Relaxed surfaces of Ga9Ti24C18Ta6O6Cs (P-62m)

Miller indices refer to the conventional cell with roughly a = 5.3 Å, c = 34.6 Å. A slab's termination, or an adsorbate's site, needn't be the most stable one. Unless it was free, the lattice is the bulk crystal's, which may come from another functional.

A (0001) slab (36 C, 2 Cs, 18 Ga, 12 O, 12 Ta and 48 Ti atoms), relaxed in r2SCAN:
128
Lattice="5.3303 0 0 0 9.2323 0 0 0 51.0198" pbc="T T F"
Cs 0.069 0 8.502
O 3.577 0 10.722
O 0.871 1.553 10.739
O 0.871 7.679 10.739
O 3.538 3.117 10.786
O 0.861 4.616 10.795
O 3.538 6.115 10.786
Ti 4.462 4.616 11.615
Ti 1.788 3.01 11.685
Ti 1.788 6.222 11.685
Ti 1.793 0 11.809
Ti 4.431 1.491 11.783
Ti 4.431 7.741 11.783
C 5.324 0 13.041
C 2.659 1.547 13.027
C 2.659 7.685 13.027
C 0.003 3.073 13.053
C 2.659 4.616 13.077
C 0.003 6.159 13.053
Ti 3.56 3.077 14.132
Ti 0.89 4.616 14.105
Ti 3.56 6.155 14.132
Ti 3.55 0 14.184
Ti 0.89 1.529 14.165
Ti 0.89 7.703 14.165
Ga 1.784 0 16.326
Ga 4.444 1.538 16.319
Ga 1.772 3.078 16.309
Ga 4.438 4.616 16.307
Ga 1.772 6.154 16.309
Ga 4.444 7.694 16.319
Ti 3.553 0 18.483
Ti 0.888 1.54 18.483
Ti 3.553 3.079 18.482
Ti 0.887 4.616 18.484
Ti 3.553 6.154 18.482
Ti 0.888 7.692 18.483
C 0 0 19.568
C 2.664 1.539 19.568
C 5.329 3.078 19.569
C 2.664 4.616 19.569
C 5.329 6.154 19.569
C 2.664 7.693 19.568
Ta 1.776 0 20.915
Ta 4.441 1.539 20.915
Ta 1.776 3.077 20.915
Ta 4.441 4.616 20.915
Ta 1.776 6.155 20.915
Ta 4.441 7.694 20.915
C 3.553 0 22.26
C 0.888 1.539 22.26
C 3.553 3.077 22.259
C 0.888 4.616 22.259
C 3.553 6.155 22.259
C 0.888 7.694 22.26
Ti 5.33 0 23.346
Ti 2.664 1.539 23.346
Ti 5.329 3.078 23.346
Ti 2.664 4.616 23.346
Ti 5.329 6.155 23.346
Ti 2.664 7.693 23.346
Ga 1.776 0 25.51
Ga 4.44 1.538 25.51
Ga 1.775 3.078 25.51
Ga 4.441 4.616 25.51
Ga 1.775 6.154 25.51
Ga 4.44 7.694 25.51
Ti 5.329 0 27.673
Ti 2.664 1.539 27.673
Ti 5.329 3.077 27.673
Ti 2.664 4.616 27.674
Ti 5.329 6.155 27.673
Ti 2.664 7.694 27.673
C 3.553 0 28.761
C 0.888 1.539 28.761
C 3.553 3.078 28.76
C 0.888 4.616 28.76
C 3.553 6.155 28.76
C 0.888 7.693 28.761
Ta 1.776 0 30.104
Ta 4.441 1.539 30.105
Ta 1.776 3.077 30.105
Ta 4.441 4.616 30.105
Ta 1.776 6.155 30.105
Ta 4.441 7.693 30.105
C 5.329 0 31.451
C 2.664 1.538 31.451
C 5.33 3.077 31.451
C 2.665 4.616 31.452
C 5.33 6.156 31.451
C 2.664 7.694 31.451
Ti 3.552 0 32.536
Ti 0.888 1.538 32.538
Ti 3.553 3.076 32.537
Ti 0.888 4.616 32.537
Ti 3.553 6.156 32.537
Ti 0.888 7.695 32.538
Ga 1.773 0 34.713
Ga 4.437 1.538 34.71
Ga 1.779 3.078 34.701
Ga 4.449 4.616 34.694
Ga 1.779 6.154 34.701
Ga 4.437 7.695 34.71
Ti 0.885 4.616 36.836
Ti 3.556 0 36.915
Ti 0.895 1.539 36.888
Ti 3.555 3.087 36.854
Ti 3.555 6.145 36.854
Ti 0.895 7.693 36.888
C 5.324 0 37.943
C 2.668 1.543 37.967
C 5.325 3.069 37.993
C 2.659 4.616 37.979
C 5.325 6.163 37.993
C 2.668 7.69 37.967
Ti 1.766 3.125 39.236
Ti 4.458 4.616 39.21
Ti 1.766 6.108 39.236
Ti 4.453 1.606 39.335
Ti 4.453 7.626 39.335
Ti 1.797 0 39.404
O 3.526 0 40.225
O 0.873 1.499 40.234
O 0.873 7.733 40.234
O 3.536 3.063 40.281
O 0.911 4.616 40.298
O 3.536 6.17 40.281
Cs 2.734 4.616 42.518

A (11-20) slab (72 C, 4 Cs, 36 Ga, 24 O, 24 Ta and 96 Ti atoms), relaxed in r2SCAN with the first 128 atoms held:
256
Lattice="9.2323 0 0 0 34.6398 0 0 0 29.7064" pbc="T T F"
C 1.539 3.252 12.632
C 4.616 3.252 12.632
C 7.694 3.252 12.632
Ti 1.539 7.03 12.632
Ti 4.616 7.03 12.632
Ti 7.693 7.03 12.632
Ti 1.538 11.355 12.632
Ti 4.616 11.355 12.633
Ti 7.694 11.355 12.632
O 1.524 14.749 12.623
O 4.616 14.749 12.649
O 7.708 14.749 12.623
O 1.524 19.891 12.623
O 4.616 19.891 12.649
O 7.708 19.891 12.623
Ti 1.538 23.284 12.632
Ti 4.616 23.284 12.633
Ti 7.694 23.284 12.632
Ti 1.539 27.61 12.632
Ti 4.616 27.61 12.632
Ti 7.693 27.61 12.632
C 1.539 31.388 12.632
C 4.616 31.388 12.632
C 7.694 31.388 12.632
Ga 0 0 13.52
Ga 3.077 0 13.52
Ga 6.155 0 13.52
Ta 0 4.597 13.52
Ta 3.078 4.597 13.52
Ta 6.155 4.597 13.52
Ga 0 9.196 13.519
Ga 3.079 9.196 13.521
Ga 6.154 9.196 13.521
Ti 0 13.779 13.544
Ti 3.057 13.779 13.508
Ti 6.176 13.779 13.508
Ti 0 20.861 13.544
Ti 3.057 20.861 13.508
Ti 6.176 20.861 13.508
Ga 0 25.444 13.519
Ga 3.079 25.444 13.521
Ga 6.154 25.444 13.521
Ta 0 30.043 13.52
Ta 3.078 30.043 13.52
Ta 6.155 30.043 13.52
Ti 1.539 2.166 14.409
Ti 4.616 2.166 14.409
Ti 7.694 2.166 14.409
C 1.539 5.944 14.409
C 4.616 5.945 14.409
C 7.694 5.944 14.409
C 4.616 12.442 14.409
C 1.539 12.478 14.409
C 7.694 12.478 14.409
Cs 4.616 17.32 14.409
C 1.539 22.162 14.409
C 4.616 22.198 14.409
C 7.694 22.162 14.409
C 1.539 28.696 14.409
C 4.616 28.695 14.409
C 7.694 28.696 14.409
Ti 1.539 32.474 14.409
Ti 4.616 32.474 14.409
Ti 7.694 32.474 14.409
C 0 3.252 15.297
C 3.077 3.252 15.297
C 6.155 3.252 15.297
Ti 0 7.03 15.297
Ti 3.077 7.03 15.297
Ti 6.155 7.03 15.297
Ti 0 11.355 15.298
Ti 3.078 11.355 15.297
Ti 6.154 11.355 15.297
O 0 14.749 15.314
O 3.092 14.749 15.288
O 6.14 14.749 15.288
O 0 19.891 15.314
O 3.092 19.891 15.288
O 6.14 19.891 15.288
Ti 0 23.284 15.298
Ti 3.078 23.284 15.297
Ti 6.154 23.284 15.297
Ti 0 27.61 15.297
Ti 3.077 27.61 15.297
Ti 6.155 27.61 15.297
C 0 31.388 15.297
C 3.077 31.388 15.297
C 6.155 31.388 15.297
Ga 1.539 0 16.185
Ga 4.616 0 16.185
Ga 7.694 0 16.185
Ta 1.539 4.597 16.185
Ta 4.616 4.597 16.185
Ta 7.694 4.597 16.185
Ga 1.538 9.196 16.186
Ga 4.616 9.196 16.184
Ga 7.695 9.196 16.186
Ti 1.559 13.779 16.173
Ti 4.616 13.779 16.209
Ti 7.673 13.779 16.173
Ti 1.559 20.861 16.173
Ti 4.616 20.861 16.209
Ti 7.673 20.861 16.173
Ga 1.538 25.444 16.186
Ga 4.616 25.444 16.184
Ga 7.695 25.444 16.186
Ta 1.539 30.043 16.185
Ta 4.616 30.043 16.185
Ta 7.694 30.043 16.185
Ti 0 2.166 17.074
Ti 3.077 2.166 17.074
Ti 6.155 2.166 17.074
C 0 5.945 17.074
C 3.077 5.944 17.074
C 6.155 5.944 17.074
C 0 12.442 17.074
C 3.077 12.478 17.074
C 6.155 12.478 17.074
Cs 0 17.32 17.074
C 0 22.198 17.074
C 3.077 22.162 17.074
C 6.155 22.162 17.074
C 0 28.695 17.074
C 3.077 28.696 17.074
C 6.155 28.696 17.074
Ti 0 32.474 17.074
Ti 3.077 32.474 17.074
Ti 6.155 32.474 17.074
Ga 0 0 8.541
Ga 3.077 0 8.541
Ga 6.155 0 8.541
Ti 1.539 2.212 9.208
Ti 4.616 2.212 9.208
Ti 7.694 2.212 9.208
Ti 1.539 32.428 9.208
Ti 4.616 32.428 9.208
Ti 7.694 32.428 9.208
Cs 4.616 17.32 9.44
C 0 3.396 9.879
C 3.077 3.396 9.879
C 6.155 3.396 9.879
C 0 31.244 9.879
C 3.077 31.244 9.879
C 6.155 31.244 9.879
O 3.093 14.525 10.149
O 6.14 14.525 10.149
O 3.093 20.114 10.149
O 6.14 20.114 10.149
O 0 14.512 10.162
O 0 20.128 10.162
Ga 1.538 0 10.884
Ga 4.616 0 10.884
Ga 7.694 0 10.884
Ta 1.539 4.557 10.941
Ta 4.616 4.557 10.941
Ta 7.694 4.557 10.941
Ta 1.539 30.083 10.941
Ta 4.616 30.083 10.941
Ta 7.694 30.083 10.941
Ti 1.543 13.828 10.986
Ti 4.616 13.828 11.008
Ti 7.689 13.828 10.986
Ti 1.543 20.812 10.986
Ti 4.616 20.812 11.008
Ti 7.689 20.812 10.986
Ti 0 2.131 11.731
Ti 3.077 2.131 11.731
Ti 6.155 2.131 11.731
C 0 5.981 11.688
C 3.077 5.981 11.688
C 6.155 5.981 11.688
Cs 0 17.32 11.728
C 0 28.659 11.688
C 3.077 28.659 11.688
C 6.155 28.659 11.688
Ti 0 32.509 11.731
Ti 3.077 32.509 11.731
Ti 6.155 32.509 11.731
C 0 12.388 11.816
C 3.077 12.402 11.821
C 6.155 12.402 11.821
C 3.077 22.238 11.821
C 6.155 22.238 11.821
C 0 22.252 11.816
C 1.539 3.213 18.018
C 4.616 3.213 18.018
C 7.694 3.213 18.018
Ti 1.539 7.06 17.98
Ti 4.616 7.059 17.979
Ti 7.693 7.06 17.98
Ti 1.544 11.291 17.952
Ti 4.616 11.299 17.957
Ti 7.689 11.291 17.952
O 1.521 14.742 17.997
O 4.616 14.721 17.998
O 7.712 14.742 17.997
O 1.521 19.898 17.997
O 4.616 19.919 17.998
O 7.712 19.898 17.997
Ti 1.544 23.349 17.952
Ti 4.616 23.341 17.957
Ti 7.689 23.349 17.952
Ti 1.539 27.58 17.98
Ti 4.616 27.581 17.979
Ti 7.693 27.58 17.98
C 1.539 31.427 18.018
C 4.616 31.427 18.018
C 7.694 31.427 18.018
Ti 0 13.659 18.664
Ti 3.071 13.694 18.668
Ti 6.161 13.694 18.668
Ti 3.071 20.946 18.668
Ti 6.161 20.946 18.668
Ti 0 20.981 18.664
Ta 0 4.636 18.765
Ta 3.077 4.635 18.765
Ta 6.155 4.635 18.765
Ga 0 9.188 18.822
Ga 3.083 9.189 18.821
Ga 6.15 9.189 18.821
Ga 0 25.452 18.822
Ga 3.083 25.451 18.821
Ga 6.15 25.451 18.821
Ta 0 30.004 18.765
Ta 3.077 30.005 18.765
Ta 6.155 30.005 18.765
C 1.538 5.795 19.827
C 4.616 5.794 19.827
C 7.694 5.795 19.827
C 1.537 12.507 19.761
C 4.616 12.515 19.767
C 7.695 12.507 19.761
C 1.537 22.133 19.761
C 4.616 22.125 19.767
C 7.695 22.133 19.761
C 1.538 28.845 19.827
C 4.616 28.846 19.827
C 7.694 28.845 19.827
Ti 0 6.975 20.503
Ti 3.078 6.972 20.503
Ti 6.155 6.972 20.503
Ti 0 11.405 20.486
Ti 3.079 11.42 20.486
Ti 6.153 11.42 20.486
Ti 0 23.235 20.486
Ti 3.079 23.22 20.486
Ti 6.153 23.22 20.486
Ti 0 27.665 20.503
Ti 3.078 27.668 20.503
Ti 6.155 27.668 20.503
Ga 1.544 9.182 21.155
Ga 4.616 9.184 21.156
Ga 7.688 9.182 21.155
Ga 1.544 25.458 21.155
Ga 4.616 25.456 21.156
Ga 7.688 25.458 21.155

A (11-21) slab (72 C, 4 Cs, 36 Ga, 24 O, 24 Ta and 96 Ti atoms), relaxed in r2SCAN with the first 131 atoms held:
256
Lattice="9.2323 0 0 4.6162 34.7422 0 0 0 30.3726" pbc="T T F"
Ti 7.673 20.46 12.436
Ti 10.792 20.46 12.436
Ti 4.616 20.457 12.471
C 3.077 12.033 12.69
C 6.155 12.033 12.69
C 9.232 11.996 12.687
Ga 4.616 25.028 12.798
Ga 7.695 25.028 12.8
Ga 10.77 25.028 12.8
C 1.539 2.765 12.868
C 4.616 2.765 12.868
C 7.694 2.765 12.868
Cs 9.232 16.86 13.062
Ti 1.539 6.532 13.158
Ti 4.616 6.533 13.158
Ti 7.693 6.532 13.158
Ta 4.616 29.614 13.152
Ta 7.694 29.614 13.152
Ta 10.771 29.614 13.152
C 3.077 21.687 13.433
C 6.155 21.687 13.433
C 9.232 21.724 13.436
Ti 1.538 10.845 13.49
Ti 4.616 10.845 13.491
Ti 7.694 10.845 13.49
Ga 4.616 34.197 13.505
Ga 7.694 34.197 13.505
Ga 10.771 34.197 13.505
O 7.708 14.229 13.742
O 10.756 14.229 13.742
O 4.616 14.227 13.767
Ta 3.078 4.038 13.857
Ta 6.155 4.038 13.857
Ta 9.232 4.038 13.857
C 6.155 28.202 13.934
C 9.232 28.201 13.934
C 12.31 28.202 13.934
O 7.708 19.356 14.136
O 10.756 19.356 14.136
Ga 3.079 8.624 14.211
Ga 6.154 8.624 14.211
Ga 9.232 8.624 14.209
O 4.616 19.354 14.162
Ti 6.155 31.969 14.224
Ti 9.232 31.97 14.224
Ti 12.31 31.969 14.224
Ti 4.616 22.739 14.406
Ti 7.694 22.739 14.405
Ti 10.77 22.739 14.405
Ti 3.057 13.194 14.55
Ti 6.176 13.194 14.55
Ti 1.539 1.546 14.556
Ti 4.616 1.546 14.556
Ti 7.694 1.546 14.556
Ti 9.232 13.191 14.585
Ti 4.616 27.051 14.736
Ti 7.693 27.051 14.737
Ti 10.771 27.051 14.737
C 1.539 5.313 14.846
C 4.616 5.314 14.846
C 7.694 5.313 14.846
C 4.616 30.819 15.027
C 7.694 30.819 15.027
C 10.771 30.819 15.027
Ti 3.057 20.255 15.093
Ti 6.176 20.255 15.093
Ti 9.232 20.252 15.129
C 4.616 11.792 15.345
C 7.694 11.828 15.348
C 10.771 11.828 15.348
C 3.077 2.561 15.526
C 6.155 2.561 15.526
C 9.232 2.561 15.526
Ga 6.154 24.823 15.457
Ga 9.232 24.823 15.455
Ga 12.311 24.823 15.457
Cs 4.616 16.656 15.719
Ti 3.077 6.328 15.816
Ti 6.155 6.328 15.816
Ti 9.232 6.328 15.815
Ta 6.155 29.409 15.809
Ta 9.232 29.409 15.809
Ta 12.31 29.409 15.809
Ti 3.078 10.641 16.147
Ti 6.154 10.641 16.147
Ti 9.232 10.64 16.148
C 4.616 21.519 16.093
C 7.694 21.483 16.09
C 10.771 21.483 16.09
Ga 6.155 33.993 16.162
Ga 9.232 33.993 16.162
Ga 12.31 33.993 16.162
O 3.092 14.025 16.399
O 6.14 14.025 16.399
O 9.232 14.023 16.425
Ta 1.539 3.834 16.515
Ta 4.616 3.834 16.514
Ta 7.694 3.834 16.515
C 4.616 27.997 16.592
C 7.694 27.998 16.592
C 10.771 27.998 16.592
O 9.232 19.149 16.819
O 3.092 19.151 16.793
O 6.14 19.151 16.793
Ga 1.538 8.419 16.868
Ga 4.616 8.42 16.866
Ga 7.695 8.419 16.868
Ti 4.616 31.765 16.881
Ti 7.694 31.765 16.881
Ti 10.771 31.765 16.881
Ti 3.078 22.534 17.062
Ti 6.154 22.534 17.062
Ti 9.232 22.534 17.063
Ti 3.077 1.342 17.214
Ti 6.155 1.342 17.214
Ti 9.232 1.341 17.214
Ti 4.616 12.987 17.243
Ti 7.673 12.99 17.207
Ti 10.792 12.99 17.207
Ti 6.155 26.847 17.394
Ti 9.232 26.847 17.394
Ti 12.309 26.847 17.394
C 3.077 5.109 17.504
C 6.155 5.109 17.504
C 9.232 5.11 17.504
C 6.155 30.614 17.684
C 9.232 30.614 17.684
C 12.31 30.614 17.684
Ti 4.616 20.048 17.786
Ti 7.673 20.051 17.75
Ti 10.792 20.051 17.75
Ga 4.616 34.596 8.535
Ga 7.693 34.596 8.536
Ga 10.771 34.596 8.536
O 4.616 19.979 9.007
O 7.689 20.107 8.963
O 10.776 20.107 8.963
Ti 6.155 32.344 9.024
Ti 9.232 32.344 9.023
Ti 12.31 32.344 9.024
Ti 1.539 1.998 9.374
Ti 4.616 1.998 9.374
Ti 7.694 1.998 9.374
C 4.616 31.113 9.599
C 7.694 31.113 9.599
C 10.771 31.113 9.599
Ti 3.083 20.583 9.884
Ti 6.149 20.583 9.884
Ti 9.232 20.57 9.882
C 3.078 3.125 10.136
C 6.155 3.125 10.136
C 9.232 3.125 10.136
Cs 4.616 16.911 10.189
Ta 6.155 29.868 10.556
Ta 9.232 29.869 10.556
Ta 12.31 29.868 10.556
C 4.616 21.949 10.851
C 7.691 21.95 10.878
C 10.773 21.95 10.878
Ga 6.155 34.401 10.877
Ga 9.232 34.401 10.877
Ga 12.31 34.401 10.877
O 3.091 14.262 11.233
O 6.142 14.262 11.233
C 4.616 28.399 11.189
C 7.694 28.399 11.189
C 10.771 28.399 11.189
Ta 1.539 4.199 11.283
Ta 4.616 4.199 11.283
Ta 7.694 4.199 11.283
O 9.232 14.242 11.259
O 3.078 19.512 11.407
O 6.154 19.512 11.407
O 9.232 19.524 11.425
Ti 4.616 32.207 11.557
Ti 7.693 32.207 11.557
Ti 10.771 32.207 11.557
Ti 3.081 22.906 11.734
Ti 6.151 22.906 11.734
Ti 9.232 22.907 11.737
Ti 3.077 1.719 11.883
Ti 6.155 1.719 11.883
Ti 9.232 1.719 11.883
Ti 4.616 13.496 12.04
Ti 7.685 13.485 12.016
Ti 10.78 13.485 12.016
Ti 6.155 27.294 12.033
Ti 9.232 27.295 12.034
Ti 12.31 27.294 12.033
C 3.077 5.56 12.137
C 6.155 5.56 12.137
C 9.232 5.56 12.137
C 6.155 30.998 12.349
C 9.232 30.998 12.349
C 12.31 30.998 12.349
C 3.079 11.635 17.971
C 6.154 11.635 17.971
C 9.232 11.627 17.963
Ga 4.616 24.618 18.054
Ga 7.696 24.615 18.054
Ga 10.769 24.615 18.054
C 1.539 2.314 18.236
C 4.616 2.315 18.236
C 7.694 2.314 18.236
Cs 9.232 16.306 18.172
Ta 4.616 29.165 18.375
Ta 7.693 29.166 18.374
Ta 10.771 29.166 18.374
Ti 1.539 6.153 18.49
Ti 4.616 6.153 18.489
Ti 7.693 6.153 18.49
Ti 1.539 10.39 18.774
Ti 4.616 10.391 18.781
Ti 7.693 10.39 18.774
C 3.08 21.138 18.845
C 6.152 21.138 18.845
C 9.232 21.146 18.846
Ta 3.077 3.676 19.09
Ta 6.155 3.676 19.09
Ta 9.232 3.676 19.09
O 4.616 13.812 19.084
O 7.712 13.846 19.079
O 10.752 13.846 19.079
C 6.155 27.933 19.346
C 9.232 27.934 19.346
C 12.31 27.933 19.346
Ga 3.078 8.222 19.478
Ga 6.154 8.222 19.478
Ga 9.232 8.221 19.478
Ti 4.616 22.284 19.582
Ti 7.695 22.265 19.585
Ti 10.77 22.265 19.585
Ti 3.071 12.719 19.669
Ti 6.161 12.719 19.669
Ti 9.232 12.69 19.666
Ti 4.616 26.695 19.913
Ti 7.694 26.698 19.914
Ti 10.771 26.698 19.914
C 1.539 4.755 20.236
C 4.616 4.754 20.236
C 7.694 4.755 20.236
Ga 6.16 24.44 20.387
Ga 9.232 24.438 20.385
Ga 12.305 24.44 20.387
C 1.537 11.47 20.669
C 4.616 11.472 20.675
C 7.696 11.47 20.669
Ti 3.077 5.882 20.995
Ti 6.155 5.882 20.995
Ti 9.232 5.884 20.995
Ti 3.078 10.321 21.305
Ti 6.154 10.321 21.305
Ti 9.232 10.307 21.303
Ga 1.542 8.04 21.803
Ga 4.616 8.042 21.801
Ga 7.69 8.04 21.803

A (11-22) slab (72 C, 4 Cs, 36 Ga, 24 O, 24 Ta and 96 Ti atoms), relaxed in r2SCAN with the first 155 atoms held:
256
Lattice="9.2323 0 0 0 35.0475 0 0 0 31.4455" pbc="T T F"
Ti 1.539 0.925 12.527
Ti 4.616 0.924 12.527
Ti 7.694 0.925 12.527
Ga 1.538 24.472 12.556
Ga 4.616 24.472 12.554
Ga 7.695 24.472 12.556
C 0 30.483 12.581
C 3.077 30.483 12.581
C 6.155 30.483 12.581
O 1.524 13.633 12.676
O 4.616 13.629 12.702
O 7.708 13.633 12.676
C 0 21.129 12.94
C 3.077 21.093 12.934
C 6.155 21.093 12.934
C 1.539 4.659 13.102
C 4.616 4.66 13.102
C 7.694 4.659 13.102
Ta 1.539 29.018 13.255
Ta 4.616 29.018 13.255
Ta 7.694 29.018 13.255
Ti 0 12.534 13.439
Ti 3.057 12.54 13.403
Ti 6.176 12.54 13.403
O 1.524 18.715 13.458
O 4.616 18.711 13.484
O 7.708 18.715 13.458
C 0 1.863 13.57
C 3.077 1.863 13.57
C 6.155 1.863 13.57
C 0 27.55 13.928
C 3.077 27.551 13.928
C 6.155 27.551 13.928
Ti 1.538 22.068 13.983
Ti 4.616 22.068 13.984
Ti 7.694 22.068 13.983
Ga 1.539 33.561 13.954
Ga 4.616 33.561 13.954
Ga 7.694 33.561 13.954
Ti 0 5.597 14.145
Ti 3.077 5.597 14.145
Ti 6.155 5.597 14.145
C 1.539 11.117 14.096
C 4.616 11.081 14.09
C 7.694 11.117 14.096
Ti 0 19.534 14.516
Ti 3.057 19.539 14.481
Ti 6.176 19.539 14.481
Ti 0 31.286 14.502
Ti 3.077 31.286 14.502
Ti 6.155 31.286 14.502
Ti 1.539 26.343 14.641
Ti 4.616 26.343 14.64
Ti 7.693 26.343 14.641
Ta 1.539 3.057 14.653
Ta 4.616 3.057 14.653
Ta 7.694 3.057 14.653
Ti 0 9.872 14.803
Ti 3.078 9.872 14.802
Ti 6.154 9.872 14.802
Cs 4.616 15.902 14.832
Ti 0 0.519 15.161
Ti 3.077 0.519 15.161
Ti 6.155 0.519 15.161
Ga 0 24.067 15.188
Ga 3.079 24.067 15.19
Ga 6.154 24.067 15.19
C 1.539 30.077 15.215
C 4.616 30.077 15.215
C 7.694 30.077 15.215
O 0 13.224 15.336
O 3.092 13.228 15.31
O 6.14 13.228 15.31
Ga 1.538 7.603 15.353
Ga 4.616 7.603 15.351
Ga 7.695 7.603 15.353
C 1.539 20.688 15.568
C 4.616 20.724 15.574
C 7.694 20.688 15.568
C 0 4.254 15.736
C 3.077 4.254 15.736
C 6.155 4.254 15.736
Ta 0 28.613 15.889
Ta 3.078 28.613 15.889
Ta 6.155 28.613 15.889
Ti 1.559 12.134 16.038
Ti 7.673 12.134 16.038
Ti 4.616 12.129 16.073
O 0 18.306 16.118
O 3.092 18.31 16.092
O 6.14 18.31 16.092
C 1.539 1.457 16.204
C 4.616 1.457 16.204
C 7.694 1.457 16.204
Ti 0 21.662 16.618
Ti 3.078 21.662 16.617
Ti 6.154 21.662 16.617
C 1.539 27.146 16.562
C 4.616 27.145 16.562
C 7.694 27.146 16.562
Ga 0 33.156 16.588
Ga 3.077 33.156 16.588
Ga 6.155 33.156 16.588
C 0 10.676 16.724
C 3.077 10.712 16.73
C 6.155 10.712 16.73
Ti 1.539 5.192 16.779
Ti 4.616 5.192 16.779
Ti 7.693 5.192 16.779
Ti 1.559 19.134 17.115
Ti 7.673 19.134 17.115
Ti 1.539 30.88 17.137
Ti 4.616 30.88 17.137
Ti 7.694 30.88 17.137
Ti 4.616 19.128 17.15
Ta 0 2.652 17.287
Ta 3.078 2.652 17.287
Ta 6.155 2.652 17.287
Ti 0 25.937 17.274
Ti 3.077 25.937 17.275
Ti 6.155 25.937 17.275
Ti 1.538 9.467 17.437
Ti 4.616 9.467 17.438
Ti 7.694 9.467 17.437
Cs 0 15.497 17.466
Ti 1.539 0.114 17.795
Ti 4.616 0.114 17.795
Ti 7.694 0.114 17.795
Ga 1.538 23.661 17.824
Ga 4.616 23.662 17.822
Ga 7.695 23.661 17.824
C 0 29.672 17.85
C 3.077 29.672 17.85
C 6.155 29.672 17.85
O 1.524 12.822 17.945
O 7.708 12.822 17.945
Ga 0 7.198 17.985
Ga 3.079 7.198 17.987
Ga 6.154 7.198 17.987
O 4.616 12.818 17.97
C 0 20.318 18.208
C 3.077 20.282 18.202
C 6.155 20.282 18.202
C 1.539 3.848 18.37
C 4.616 3.849 18.37
C 7.694 3.848 18.37
Ta 1.539 28.207 18.523
Ta 4.616 28.207 18.523
Ta 7.694 28.207 18.523
Ti 0 11.724 18.707
Ti 3.057 11.729 18.672
Ti 6.176 11.729 18.672
C 0 1.052 18.839
C 3.077 1.052 18.839
C 6.155 1.052 18.839
O 1.542 19.756 8.444
O 7.69 19.756 8.444
O 4.616 19.689 8.465
Ga 1.539 34.345 9.032
Ga 4.616 34.345 9.031
Ga 7.693 34.345 9.032
Ti 0 20.19 9.377
Ti 3.08 20.184 9.383
Ti 6.152 20.184 9.383
Ti 0 32.066 9.356
Ti 3.077 32.066 9.356
Ti 6.155 32.066 9.356
C 1.539 30.796 9.836
C 4.616 30.795 9.836
C 7.694 30.796 9.836
Ti 0 1.37 10.031
Ti 3.078 1.37 10.031
Ti 6.155 1.37 10.031
C 1.539 21.536 10.42
C 4.616 21.531 10.41
C 7.693 21.536 10.42
Ta 0 29.485 10.698
Ta 3.078 29.485 10.698
Ta 6.155 29.485 10.698
Cs 4.616 16.371 10.789
C 1.539 2.438 10.873
C 4.616 2.438 10.873
C 7.694 2.438 10.873
O 0 19.073 10.86
O 3.083 19.051 10.856
O 6.149 19.051 10.856
C 1.539 27.965 11.206
C 4.616 27.965 11.206
C 7.694 27.965 11.206
Ti 0 22.442 11.32
Ti 3.078 22.432 11.323
Ti 6.154 22.432 11.323
Ga 0 33.983 11.36
Ga 3.078 33.983 11.36
Ga 6.155 33.983 11.36
Ti 1.539 31.737 11.868
Ti 4.616 31.737 11.868
Ti 7.694 31.737 11.868
Ti 1.536 19.964 11.958
Ti 4.616 19.973 11.974
Ti 7.696 19.964 11.958
Ti 0 26.796 11.96
Ti 3.077 26.796 11.96
Ti 6.155 26.796 11.96
Ta 0 3.408 12.103
Ta 3.078 3.408 12.103
Ta 6.155 3.408 12.103
Cs 0 16.186 12.278
Ti 1.542 21.263 19.13
Ti 4.616 21.275 19.123
Ti 7.691 21.263 19.13
C 1.536 10.31 19.332
C 4.616 10.308 19.328
C 7.696 10.31 19.332
Ti 0 4.822 19.433
Ti 3.078 4.821 19.433
Ti 6.155 4.821 19.433
C 0 26.894 19.352
C 3.078 26.894 19.352
C 6.155 26.894 19.352
Ta 1.538 2.313 19.838
Ta 4.616 2.313 19.838
Ta 7.694 2.313 19.838
Ti 1.539 25.607 19.802
Ti 4.616 25.605 19.8
Ti 7.693 25.607 19.802
Ti 0 9.005 20.046
Ti 3.079 9.01 20.04
Ti 6.154 9.01 20.04
Ga 0 23.333 20.148
Ga 3.078 23.335 20.149
Ga 6.154 23.335 20.149
Ga 1.542 6.798 20.584
Ga 4.616 6.799 20.585
Ga 7.69 6.798 20.584
O 0 12.385 20.612
O 3.074 12.376 20.619
O 6.158 12.376 20.619
C 0 3.287 21.068
C 3.077 3.287 21.067
C 6.155 3.287 21.067
Ti 1.543 11.265 21.11
Ti 4.616 11.276 21.096
Ti 7.69 11.265 21.11
Ti 1.539 4.352 21.913
Ti 4.616 4.352 21.913
Ti 7.693 4.352 21.913
C 0 9.929 22.019
C 3.077 9.927 22.01
C 6.155 9.927 22.01
Ti 1.539 8.746 22.565
Ti 4.616 8.75 22.562
Ti 7.693 8.746 22.565
Ga 0 6.438 22.886
Ga 3.081 6.436 22.894
Ga 6.151 6.436 22.894
